Relaxed structures: P63/mmc Ti3Al(0001) on R-3m Ba3P2O8(0001)

1 cell of Ti3Al(0001) on 1 of Ba3P2O8(0001), with [2-1-10] along [1-210]; the film is strained by −2.9% and −2.9% in the plane and +1.5% along its normal. The learned potential PET-MAD placed the film on the substrate, for up to three pairs of terminations. DFT then relaxed up to 6 Å on each side of the interface, with the rest of the substrate held and the rest of the film rigid, and the same atoms of each slab alone.

The interface (5 Al, 9 Ba, 24 O, 6 P and 15 Ti atoms), relaxed in r2SCAN+rVV10:
59
Lattice="5.575 0 0 -2.7875 4.8281 0 0 0 44.8" pbc="T T F"
Ba -2.787 4.827 6.872
O 2.78 0.162 7.299
O 1.535 2.341 7.305
O 4.044 2.331 7.307
P 2.786 1.609 7.842
Ba 0.001 3.222 9.343
O 2.785 1.602 9.385
O -2.787 4.827 9.397
P 0 0 10.937
O 0 1.455 11.459
O -1.528 4.101 11.459
O 1.528 4.101 11.459
Ba 2.787 1.609 11.999
Ba 0 3.219 13.724
O 1.26 0.727 14.265
O 4.315 0.727 14.265
O 2.788 3.373 14.265
P 0 0 14.795
O 0 0 16.329
Ba 2.787 1.609 16.345
O 0 3.219 16.361
P 0 3.219 17.896
O -1.26 2.491 18.426
O 1.26 2.491 18.426
O 0 4.673 18.426
Ba 0 0 18.966
Ba 2.787 1.609 20.692
O 0 1.782 21.074
O -1.268 3.972 21.279
O 1.268 3.971 21.279
P 0 3.196 21.72
O 0 2.975 23.23
Ba 0 0.25 23.406
O 2.788 1.102 23.699
P 2.787 1.694 25.125
O 2.788 3.211 25.099
Ba -0.001 3.45 25.777
O 1.536 1.158 25.896
O 4.037 1.157 25.897
Ti 1.415 1.125 28.096
Ti 4.16 1.121 28.093
Al 2.788 3.513 28.494
Ti -0.001 3.397 28.746
Al 0 1.632 30.726
Ti 2.787 1.718 30.656
Ti -1.389 4.073 30.839
Ti 1.391 4.069 30.84
Ti 1.368 0.843 33.106
Ti 4.203 0.851 33.107
Ti 0.008 3.218 33.108
Al 2.789 3.247 33.106
Al 0.004 1.638 35.425
Ti 2.792 1.662 35.473
Ti -1.409 4.04 35.474
Ti 1.417 4.044 35.474
Ti 1.325 0.87 37.746
Ti 4.25 0.869 37.741
Ti 0 3.161 37.744
Al 2.787 3.244 37.848

The strained slab of P63/mmc Ti3Al(0001) alone (5 Al and 15 Ti atoms), relaxed in r2SCAN+rVV10:
20
Lattice="5.575 0 0 -2.7875 4.8281 0 0 0 23.04" pbc="T T F"
Al 2.789 3.255 6.778
Ti 1.356 0.865 6.882
Ti 4.215 0.86 6.901
Ti 0.001 3.215 6.899
Ti 2.791 1.675 9.15
Ti -1.414 4.042 9.149
Al 0.004 1.645 9.19
Ti 1.423 4.045 9.153
Ti 1.368 0.851 11.518
Ti 4.203 0.859 11.519
Ti 0.008 3.227 11.519
Al 2.789 3.255 11.518
Al 0.004 1.647 13.837
Ti 2.792 1.67 13.885
Ti -1.408 4.048 13.885
Ti 1.417 4.053 13.885
Ti 1.325 0.879 16.158
Ti 4.25 0.878 16.153
Ti 0 3.169 16.155
Al 2.787 3.252 16.26
